Relaxed surfaces of Gd2NiRu3 (P63/mmc)

Miller indices refer to the conventional cell with roughly a = 5.2 Å, c = 8.8 Å. A slab's termination, or an adsorbate's site, needn't be the most stable one. Unless it was free, the lattice is the bulk crystal's, which may come from another functional.

A (10-12) slab (16 Gd, 8 Ni and 24 Ru atoms, net moment 108.6 μB), relaxed in r2SCAN:
48
Lattice="5.2229 0 0 0 12.6055 0 0 0 27.8131" pbc="T T F"
Gd 0 3.486 7.807
Ru 1.343 0.907 8.341
Ru 3.88 0.907 8.341
Gd 2.611 10.811 8.377
Ru 0 6.532 8.937
Ni 2.611 2.853 9.349
Ni 0 9.104 9.34
Gd 2.611 7.555 9.534
Ru 0 11.792 9.677
Ru 1.367 4.909 10.207
Ru 3.856 4.909 10.207
Gd 0 2.187 10.74
Gd 2.611 0.254 10.913
Ru 1.341 10.163 11.213
Ru 3.882 10.163 11.213
Gd 0 7.417 11.648
Ru 2.611 3.265 11.947
Ni 2.611 5.971 12.289
Ni 0 12.205 12.365
Ru 2.611 8.573 12.75
Gd 0 4.412 12.936
Ru 1.306 1.666 13.439
Ru 3.916 1.666 13.439
Gd 2.611 11.562 13.859
Gd 0 9.646 13.954
Ru 1.305 6.937 14.374
Ru 3.918 6.937 14.374
Gd 2.611 4.19 14.878
Ru 0 0.03 15.063
Ni 2.611 9.002 15.448
Ni 0 2.631 15.524
Ru 0 5.337 15.867
Gd 2.611 1.186 16.165
Ru 1.27 11.045 16.6
Ru 3.953 11.045 16.6
Gd 0 8.348 16.901
Gd 2.611 6.415 17.073
Ru 1.244 3.693 17.606
Ru 3.979 3.693 17.606
Ru 2.611 9.415 18.136
Gd 0 1.047 18.279
Ni 0 5.749 18.464
Ni 2.611 12.104 18.473
Ru 2.611 2.07 18.876
Gd 0 10.397 19.436
Ru 1.269 7.695 19.472
Ru 3.954 7.695 19.472
Gd 2.611 5.116 20.007

A (11-22) slab (20 Gd, 10 Ni and 30 Ru atoms, net moment 128.6 μB), relaxed in r2SCAN:
60
Lattice="9.0463 0 0 0 10.2147 0 0 0 26.6013" pbc="T T F"
Ru 1.611 5.626 8.059
Gd 6.258 6.96 8.337
Gd 7.425 1.87 8.369
Gd 1.662 2.915 8.899
Ru 3.826 5.062 8.872
Gd 2.96 8.108 8.918
Ru 0.597 10.068 8.89
Ru 5.251 0.049 9
Ru 8.376 5.005 8.956
Ni 0.014 7.493 9.023
Ni 4.62 2.474 9.077
Ru 6.085 4.375 9.836
Ru 7.47 9.398 9.862
Gd 2.965 0.591 10.764
Gd 1.577 5.675 10.823
Ni 9.023 1.143 11.016
Ru 8.335 3.611 10.997
Ni 4.55 6.275 11.018
Ru 5.245 8.744 10.983
Ru 3.765 3.694 11.104
Ru 0.8 8.783 11.07
Gd 6.026 1.601 11.373
Gd 7.545 6.709 11.374
Ru 1.533 2.963 12.143
Ru 2.998 8.104 12.133
Gd 6.019 4.336 12.962
Gd 7.547 9.439 12.971
Ru 3.75 2.325 13.303
Ru 8.262 2.295 13.295
Ni 0 4.874 13.301
Ru 5.296 7.423 13.299
Ru 0.784 7.452 13.306
Ni 4.523 9.981 13.301
Gd 1.5 0.309 13.631
Gd 3.027 5.412 13.639
Ru 6.048 1.644 14.469
Ru 7.513 6.785 14.458
Gd 1.501 3.038 15.228
Gd 3.02 8.147 15.229
Ru 8.246 0.964 15.532
Ru 5.281 6.054 15.498
Ru 3.802 1.004 15.618
Ni 4.496 3.473 15.583
Ru 0.711 6.136 15.604
Ni 0.023 8.605 15.585
Gd 7.469 4.072 15.779
Gd 6.081 9.156 15.837
Ru 1.576 0.35 16.739
Ru 2.961 5.373 16.766
Ni 4.427 7.273 17.524
Ni 9.032 2.254 17.578
Ru 0.67 4.743 17.645
Ru 3.795 9.699 17.602
Gd 6.086 1.64 17.683
Ru 5.22 4.685 17.729
Gd 7.384 6.833 17.702
Ru 8.449 9.894 17.711
Gd 1.622 7.877 18.232
Gd 2.788 2.788 18.265
Ru 7.435 4.122 18.542

A (10-11) slab (24 Gd, 12 Ni and 36 Ru atoms, net moment 159.8 μB), relaxed in r2SCAN:
72
Lattice="10.2147 0 0 -2.6705 10.0986 0 0 0 27.4424" pbc="T T F"
Gd 6.902 4.517 8.142
Gd 5.621 9.604 8.142
Ni 3.653 0.961 8.168
Ru 1.235 0.327 8.34
Ru -0.29 5.324 8.26
Gd 1.921 3.214 8.517
Gd 0.604 8.255 8.51
Ru 5.723 0.185 9.395
Ru 5.06 2.661 9.396
Ru 4.422 5.266 9.453
Ru 3.778 7.724 9.452
Ni 7.514 1.982 9.806
Ni 6.221 7.054 9.787
Ru -0.17 1.396 9.978
Ru -0.82 3.748 9.983
Ru -1.508 6.442 9.992
Ru -2.105 8.804 9.988
Gd 1.613 5.83 10.556
Gd 2.888 0.761 10.674
Ru 3.662 3.673 11.268
Ru 2.334 8.715 11.277
Gd 5.405 9.526 11.345
Gd 6.721 4.486 11.352
Ni 1.122 3.01 11.635
Ni -0.197 8.038 11.645
Gd 5.654 1.491 12.12
Gd 4.333 6.551 12.126
Ru 8.74 2.312 12.152
Ru 7.413 7.362 12.16
Gd -0.762 5.204 12.749
Gd 0.555 0.143 12.783
Ru 2.31 4.668 13.331
Ru 1.643 7.181 13.341
Ru 2.977 2.152 13.365
Ru 0.978 9.701 13.374
Ni 4.871 3.993 13.72
Ni 3.541 9.037 13.723
Ru 8.106 0.779 14.078
Ru 7.434 3.328 14.068
Ru 6.769 5.848 14.101
Ru 6.102 8.362 14.111
Gd 0.313 2.788 14.66
Gd -1.04 7.825 14.693
Ru 2.342 0.619 15.291
Gd 5.429 1.44 15.322
Ru 1 5.668 15.282
Gd 4.079 6.478 15.316
Ni 8.61 4.992 15.798
Ni 7.29 10.02 15.807
Gd 3.007 3.503 16.098
Gd 1.691 8.544 16.091
Ru 6.078 4.314 16.165
Ru 4.75 9.356 16.175
Gd 8.195 2.17 16.768
Gd 6.799 7.2 16.886
Ru 1.038 1.535 17.465
Ru 0.303 4.226 17.454
Ru -0.295 6.588 17.45
Ru -0.982 9.281 17.459
Ni 3.569 0.948 17.636
Ni 2.191 5.975 17.656
Ru 6.022 0.27 18.046
Ru 5.36 2.746 18.047
Ru 4.634 5.306 17.991
Ru 3.991 7.763 17.99
Gd 7.808 4.774 18.933
Gd 6.492 9.816 18.926
Ru -0.367 2.604 19.103
Ru -1.512 7.706 19.182
Ni 7.429 1.97 19.274
Gd 2.791 3.425 19.3
Gd 1.511 8.512 19.301

A (0001) slab (16 Gd, 8 Ni and 24 Ru atoms, net moment 110.7 μB), relaxed in r2SCAN:
48
Lattice="5.2229 0 0 0 9.0463 0 0 0 32.9371" pbc="T T F"
Ni 0 9.042 8.032
Gd 2.611 1.435 8.19
Gd 0 6.04 8.311
Ru 0 1.573 9.856
Ru 1.323 3.755 9.892
Ru 3.9 3.755 9.892
Ru 2.611 6.038 9.942
Ru 1.343 8.262 9.891
Ru 3.88 8.262 9.891
Gd 2.611 1.508 11.445
Gd 0 6.021 11.488
Ni 0 0.01 12.062
Ni 2.611 4.515 12.087
Gd 0 3.013 12.663
Gd 2.611 7.541 12.685
Ru 1.322 0.767 14.269
Ru 3.901 0.767 14.269
Ru 2.611 2.993 14.274
Ru 1.289 5.283 14.276
Ru 3.934 5.283 14.276
Ru 0 7.518 14.274
Gd 0 3.014 15.846
Gd 2.611 7.54 15.849
Ni 0 0.003 16.464
Ni 2.611 4.52 16.473
Gd 2.611 1.509 17.091
Gd 0 6.029 17.089
Ru 0 1.53 18.663
Ru 1.29 3.757 18.668
Ru 3.933 3.757 18.668
Ru 2.611 6.051 18.663
Ru 1.323 8.286 18.661
Ru 3.9 8.286 18.661
Gd 2.611 1.51 20.274
Gd 0 6.029 20.252
Ni 0 0.008 20.85
Ni 2.611 4.514 20.875
Gd 2.611 7.549 21.449
Gd 0 3.015 21.492
Ru 1.289 0.768 23.045
Ru 3.934 0.768 23.045
Ru 1.269 5.308 23.046
Ru 3.954 5.308 23.046
Ru 0 7.531 22.995
Ru 2.611 2.95 23.081
Gd 2.611 7.53 24.626
Gd 0 3.088 24.747
Ni 2.611 4.527 24.905

A (21-30) slab (24 Gd, 12 Ni and 36 Ru atoms, net moment 145.9 μB), relaxed in r2SCAN:
72
Lattice="8.7785 0 0 0 13.8184 0 0 0 25.0676" pbc="T T F"
Ru 6.584 6.329 7.759
Gd 4.766 13.099 7.77
Gd 8.402 13.099 7.77
Ru 2.195 4.395 8.032
Ru 2.195 11.368 8.362
Ru 6.584 1.321 8.542
Gd 0.498 7.031 8.569
Gd 3.891 7.031 8.569
Ru 6.584 8.646 8.643
Ni 4.404 10.079 8.638
Ni 8.764 10.079 8.638
Gd 4.901 3.749 8.993
Gd 8.267 3.749 8.993
Ru 2.195 13.655 9.013
Ru 6.584 11.024 9.399
Ru 2.195 2.336 9.514
Ru 2.195 9.292 9.693
Ni 0.003 0.961 10.054
Ni 4.387 0.961 10.054
Ru 6.584 6.357 10.143
Ru 6.584 13.301 10.291
Ru 2.195 4.989 10.359
Gd 0.587 11.844 10.78
Gd 3.803 11.844 10.78
Ru 6.584 2.002 11.066
Ru 2.195 7.385 11.235
Gd 5.006 8.842 11.154
Gd 8.161 8.842 11.154
Ni 0.004 5.885 11.42
Ni 4.385 5.885 11.42
Ru 2.195 0.533 11.511
Ru 6.584 4.397 11.665
Ru 6.584 11.34 12.042
Gd 0.599 2.979 12.096
Gd 3.791 2.979 12.096
Ru 2.195 9.853 12.298
Ru 6.584 6.927 12.769
Ru 2.195 5.44 13.026
Gd 4.988 13.8 12.971
Gd 8.18 13.8 12.971
Ru 2.195 12.383 13.403
Ru 6.584 2.428 13.557
Ni 4.393 10.895 13.648
Ni 8.775 10.895 13.648
Ru 6.584 9.394 13.833
Gd 0.617 7.937 13.914
Gd 3.772 7.937 13.914
Ru 2.195 0.96 14.002
Gd 4.976 4.935 14.288
Gd 8.192 4.935 14.288
Ru 6.584 11.791 14.709
Ru 2.195 3.479 14.777
Ru 2.195 10.422 14.925
Ni 4.392 2.001 15.014
Ni 8.776 2.001 15.014
Ru 6.584 7.488 15.375
Ru 6.584 0.625 15.553
Ru 2.195 5.755 15.668
Ru 6.584 3.125 16.055
Gd 0.512 13.03 16.074
Gd 3.877 13.03 16.074
Ni 0.014 6.701 16.43
Ni 4.375 6.701 16.43
Ru 2.195 8.134 16.424
Ru 2.195 1.641 16.525
Gd 4.887 9.749 16.498
Gd 8.28 9.749 16.498
Ru 6.584 5.411 16.706
Ru 6.584 12.384 17.036
Gd 0.377 3.681 17.297
Gd 4.012 3.681 17.297
Ru 2.195 10.45 17.309

A (10-10) slab (12 Gd, 6 Ni and 18 Ru atoms, net moment 78.6 μB), relaxed in r2SCAN:
36
Lattice="5.2229 0 0 0 8.7785 0 0 0 27.4816" pbc="T T F"
Gd 0 4.844 7.607
Gd 0 8.324 7.607
Ru 2.611 6.584 7.78
Ru 1.21 2.195 8.596
Ru 4.013 2.195 8.596
Ni 2.611 0.016 9.178
Ni 2.611 4.374 9.178
Ru 1.244 6.584 9.868
Ru 3.979 6.584 9.868
Gd 0 0.582 10.754
Ru 2.611 2.195 10.789
Gd 0 3.808 10.754
Gd 2.611 5.018 12.217
Ru 0 6.584 12.194
Gd 2.611 8.15 12.217
Ru 1.312 2.195 12.999
Ru 3.911 2.195 12.999
Ni 0 0 13.741
Ni 0 4.389 13.741
Ru 1.312 6.584 14.483
Ru 3.911 6.584 14.483
Gd 2.611 0.629 15.265
Ru 0 2.195 15.287
Gd 2.611 3.761 15.265
Gd 0 4.971 16.728
Ru 2.611 6.584 16.693
Gd 0 8.197 16.728
Ru 1.244 2.195 17.614
Ru 3.979 2.195 17.614
Ni 2.611 4.405 18.304
Ni 2.611 8.763 18.304
Ru 1.21 6.584 18.886
Ru 4.013 6.584 18.886
Ru 2.611 2.195 19.702
Gd 0 0.454 19.875
Gd 0 3.935 19.875

A (0001) slab (8 Gd, 4 Ni and 12 Ru atoms, net moment 55.2 μB), relaxed in r2SCAN with the first 12 atoms held:
24
Lattice="5.2229 0 0 -2.6114 4.5231 0 0 0 32.3216" pbc="T T F"
Ni 0 0 12.079
Gd 0 3.015 12.695
Ru 1.323 0.764 14.274
Ru 3.9 0.764 14.274
Ru 2.611 2.995 14.274
Gd 0 3.015 15.853
Ni 0 0 16.469
Gd 2.611 1.508 17.084
Ru 0 1.528 18.663
Ru -1.288 3.759 18.663
Ru 1.288 3.759 18.663
Gd 2.611 1.508 20.242
Ni 0 0 8.047
Gd 2.611 1.508 8.151
Ru 0 1.548 9.897
Ru -1.271 3.749 9.897
Ru 1.271 3.749 9.897
Gd 2.611 1.508 11.448
Ni 0 0 20.861
Gd 0 3.015 21.441
Ru 1.315 0.759 23.026
Ru 3.908 0.759 23.026
Ru 2.611 3.004 23.026
Gd 0 3.015 24.579

A (10-14) slab (24 Gd, 12 Ni and 36 Ru atoms, net moment 162.2 μB), relaxed in r2SCAN:
72
Lattice="5.2229 0 0 0 20.1098 0 0 0 27.8677" pbc="T T F"
Ru 0 19.575 7.934
Gd 0 14.909 8.318
Gd 2.611 3.593 8.686
Gd 2.611 0.144 8.922
Ru 1.327 17.606 8.873
Ru 3.896 17.606 8.873
Ni 0 1.688 9.139
Ni 0 11.974 9.299
Ru 1.352 6.192 9.473
Ru 3.871 6.192 9.473
Gd 0 8.772 9.538
Ru 2.611 15.593 9.827
Gd 2.611 11.052 9.966
Ru 0 4.146 10.21
Ru 1.307 13.638 10.704
Ru 3.916 13.638 10.704
Ni 2.611 7.933 10.928
Gd 0 19.529 10.901
Ni 2.611 17.962 11.124
Ru 1.349 2.158 11.25
Ru 3.874 2.158 11.25
Gd 0 16.327 11.217
Gd 2.611 4.846 11.698
Ru 0 11.532 11.664
Gd 0 6.773 12.09
Ru 2.611 0.175 12.302
Ru 1.317 9.552 12.468
Ru 3.906 9.552 12.468
Ni 0 3.794 12.89
Ni 0 13.862 13.033
Gd 2.611 15.493 12.958
Gd 2.611 12.249 13.057
Ru 1.287 18.239 13.369
Ru 3.935 18.239 13.369
Ru 2.611 7.482 13.53
Gd 0 0.867 13.732
Gd 2.611 2.728 14.136
Ru 0 16.222 14.337
Ru 1.324 5.466 14.499
Ru 3.899 5.466 14.499
Ni 2.611 9.843 14.835
Gd 0 11.455 14.81
Gd 0 8.211 14.91
Ni 2.611 19.911 14.978
Ru 1.295 14.152 15.399
Ru 3.928 14.152 15.399
Ru 0 3.42 15.566
Gd 2.611 16.931 15.778
Ru 2.611 12.173 16.204
Gd 0 18.858 16.169
Ru 1.262 1.437 16.618
Ru 3.961 1.437 16.618
Ni 0 5.743 16.744
Gd 2.611 7.377 16.651
Ni 0 15.771 16.939
Gd 2.611 4.176 16.966
Ru 1.304 10.067 17.164
Ru 3.919 10.067 17.164
Ru 2.611 19.559 17.658
Gd 0 12.653 17.902
Ru 0 8.112 18.041
Gd 2.611 14.933 18.329
Ru 1.26 17.512 18.394
Ru 3.963 17.512 18.394
Ni 2.611 11.73 18.569
Ni 2.611 1.906 18.728
Gd 0 3.45 18.945
Ru 1.284 6.098 18.994
Ru 3.938 6.098 18.994
Gd 0 0.002 19.182
Gd 2.611 8.796 19.55
Ru 2.611 4.13 19.934

A (11-22) slab (20 Gd, 10 Ni and 30 Ru atoms, net moment 127.6 μB), relaxed in r2SCAN with the first 22 atoms held:
60
Lattice="9.0463 0 0 0 10.2147 0 0 0 25.7938" pbc="T T F"
Ru 8.282 3.664 11.042
Ru 5.287 8.772 11.042
Ni 0 1.102 11.056
Ru 3.759 3.646 11.071
Ni 4.523 6.209 11.056
Ru 0.764 8.754 11.071
Gd 6.031 1.631 11.371
Gd 7.539 6.738 11.371
Ru 1.528 2.988 12.179
Ru 2.995 8.095 12.179
Gd 6.031 4.345 12.986
Gd 7.539 9.452 12.986
Ru 3.759 2.329 13.286
Ru 8.282 2.311 13.316
Ni 0 4.874 13.301
Ru 0.764 7.436 13.286
Ru 5.287 7.419 13.316
Ni 4.523 9.981 13.301
Gd 1.508 0.295 13.615
Gd 3.015 5.403 13.615
Ru 6.051 1.652 14.423
Ru 7.519 6.76 14.423
Ru 2.96 0.533 8.028
Ru 1.564 5.641 8.028
Gd 7.316 1.822 8.318
Gd 6.254 6.93 8.318
Ru 3.758 4.994 8.855
Ru 0.766 10.102 8.855
Ni 4.505 2.423 9.008
Gd 1.53 2.933 8.98
Ru 8.322 5.049 8.95
Ni 0.018 7.53 9.008
Gd 2.993 8.04 8.98
Ru 5.248 10.156 8.95
Ru 6.053 4.335 9.82
Ru 7.516 9.443 9.82
Gd 2.976 0.563 10.819
Gd 1.548 5.67 10.819
Gd 1.519 3.018 15.219
Gd 3.004 8.126 15.219
Ru 8.267 0.927 15.522
Ru 5.302 6.034 15.522
Ru 3.839 0.996 15.608
Ni 4.51 3.47 15.569
Ru 0.684 6.103 15.608
Ni 0.013 8.577 15.569
Gd 7.501 4.048 15.845
Gd 6.068 9.156 15.845
Ru 1.609 0.261 16.722
Ru 2.914 5.368 16.722
Ni 0.088 2.202 17.522
Ni 4.435 7.309 17.522
Ru 0.649 4.656 17.614
Ru 3.874 9.763 17.614
Gd 6.127 1.708 17.654
Ru 5.113 4.752 17.691
Gd 7.442 6.815 17.654
Ru 8.456 9.86 17.691
Gd 2.859 2.708 18.21
Gd 1.664 7.816 18.21

A (10-11) slab (12 Gd, 6 Ni and 18 Ru atoms, net moment 79.2 μB), relaxed in r2SCAN with the first 15 atoms held:
36
Lattice="5.2229 0 0 2.6114 9.8753 0 0 0 27.0896" pbc="T T F"
Gd 2.611 7.66 11.323
Ru 2.611 4.481 11.358
Ni 2.611 1.83 11.711
Gd 5.223 5.875 12.099
Ru 5.223 9.055 12.064
Gd 5.223 0.592 12.769
Ru 1.288 3.431 13.395
Ru 3.934 3.431 13.395
Ni 2.611 5.732 13.721
Ru 3.934 8.033 14.047
Ru 6.511 8.033 14.047
Gd 2.611 0.996 14.673
Gd 5.223 5.588 15.343
Ru 5.223 2.409 15.379
Ni 2.611 9.634 15.732
Gd 2.611 7.879 8.124
Ni 5.223 3.815 8.17
Ru 5.223 1.302 8.317
Gd 2.611 2.75 8.432
Ru 3.93 5.576 9.422
Ru 6.516 5.576 9.422
Ni 5.223 7.789 9.761
Ru 1.397 0.211 9.934
Ru 3.825 0.211 9.934
Gd 5.223 2.992 10.666
Gd 2.611 3.815 16.103
Ru 2.611 7.008 16.136
Gd 5.223 8.419 16.853
Ru 1.234 1.386 17.468
Ru 3.989 1.386 17.468
Ni 5.223 3.666 17.694
Ru 3.942 5.861 17.989
Ru 6.504 5.861 17.989
Gd 2.611 8.819 18.876
Ru 2.611 0.41 19.196
Gd 2.611 3.561 19.291

A (11-21) slab (20 Gd, 10 Ni and 30 Ru atoms, net moment 127.6 μB), relaxed in r2SCAN with the first 22 atoms held:
60
Lattice="9.0463 0 0 4.5231 9.1587 0 0 0 27.7197" pbc="T T F"
Gd 7.539 8.259 11.62
Ru 7.519 0.614 12.07
Ru 3.759 5.189 12.087
Ru 8.282 5.199 12.054
Gd 3.015 2.128 12.521
Ni 9.046 2.718 12.696
Gd 6.031 3.308 12.872
Ru 0.764 0.237 13.338
Ru 5.287 0.247 13.305
Ru 10.574 4.821 13.322
Gd 6.031 6.335 13.772
Ni 9.046 6.925 13.948
Gd 12.062 7.515 14.123
Ru 8.282 4.444 14.59
Ru 3.759 4.454 14.557
Ru 7.519 9.028 14.573
Gd 7.539 1.383 15.024
Ni 4.523 1.973 15.199
Gd 1.508 2.563 15.375
Ru 6.051 4.077 15.825
Ru 5.287 8.661 15.808
Ru 9.81 8.651 15.841
Gd 3.392 3.71 7.697
Ni 9.496 4.195 8.055
Ru 5.159 1.561 8.385
Ru 9.904 1.829 8.488
Ru 10.6 6.344 8.541
Gd 6.213 7.567 8.651
Gd 12.058 8.978 8.927
Ni 9.118 8.365 9.158
Ru 2.987 1.29 9.547
Gd 7.304 3.105 9.618
Ru 3.694 5.937 9.553
Ru 8.365 5.982 9.638
Ni 4.473 3.479 10.254
Gd 10.529 3.965 10.448
Ru 0.644 0.964 10.753
Ru 5.353 1.028 10.837
Ru 6.031 5.562 10.774
Gd 10.605 7.113 11.33
Ni 4.551 7.69 11.386
Gd 10.584 5.592 16.257
Ni 4.508 6.173 16.509
Gd 7.501 6.744 16.551
Ru 8.248 3.654 17.049
Ru 3.882 3.732 17.135
Ru 12.107 8.281 17.168
Gd 3.057 0.71 17.603
Ni 9.076 1.208 17.578
Ru 9.822 7.783 18.164
Gd 6.234 1.6 18.294
Ru 10.566 3.319 18.353
Ru 5.38 7.888 18.356
Ni 9.06 5.434 18.715
Gd 6.129 4.874 18.944
Gd 11.952 6.115 19.242
Ru 7.582 7.478 19.264
Ru 8.381 3.033 19.534
Ru 3.687 3.097 19.456
Gd 0.635 0.821 20.155

A (10-13) slab (20 Gd, 10 Ni and 30 Ru atoms, net moment 134.8 μB), relaxed in r2SCAN with the first 18 atoms held:
60
Lattice="5.2229 0 0 2.6114 16.1614 0 0 0 27.4488" pbc="T T F"
Ru 3.9 14.197 11.575
Ru 6.546 14.197 11.575
Gd 2.611 0.784 11.678
Ru 5.223 4.859 12.388
Ni 2.611 8.566 12.604
Ru 5.223 12.273 12.819
Gd 5.223 0.187 13.53
Ru 1.323 2.935 13.633
Ru 3.9 2.935 13.633
Gd 2.611 5.7 13.725
Ni 5.223 14.748 13.832
Gd 5.223 7.634 13.939
Ru 3.934 10.399 14.031
Ru 6.511 10.399 14.031
Gd 2.611 13.148 14.134
Ru 2.611 1.061 14.845
Ni 5.223 4.768 15.061
Ru 2.611 8.475 15.276
Ni 2.611 16.151 8.051
Ru 2.611 3.689 8.15
Gd 5.223 7.917 8.433
Gd 2.611 13.103 8.699
Gd 5.223 15.393 8.839
Ru 3.963 10.55 8.936
Ru 6.483 10.55 8.936
Gd 5.223 4.539 9.067
Ni 2.611 6.064 9.105
Ru 1.254 1.882 9.17
Ru 3.969 1.882 9.17
Ru 2.611 8.6 9.904
Ni 5.223 12.434 10.198
Ru 2.611 16.017 10.43
Gd 2.611 3.966 11.061
Ru 1.26 6.74 11.146
Ru 3.963 6.74 11.146
Gd 5.223 9.468 11.299
Ni 5.223 2.408 11.416
Gd 2.611 11.413 11.481
Gd 5.223 12.555 15.96
Gd 5.223 1.944 16.162
Ni 2.611 10.926 16.22
Ru 3.917 15.311 16.175
Ru 6.529 15.311 16.175
Gd 2.611 3.886 16.36
Ru 1.347 6.608 16.517
Ru 3.876 6.608 16.517
Gd 5.223 9.38 16.592
Ru 2.611 13.462 17.321
Ni 2.611 0.953 17.456
Ru 5.223 4.751 17.767
Ru 3.888 11.465 18.417
Ru 6.557 11.465 18.417
Ni 5.223 7.296 18.568
Gd 2.611 8.842 18.621
Ru 1.359 2.819 18.73
Ru 3.864 2.819 18.73
Gd 5.223 14.076 18.746
Gd 5.223 0.418 18.992
Gd 2.611 5.48 19.222
Ru 5.223 9.631 19.558
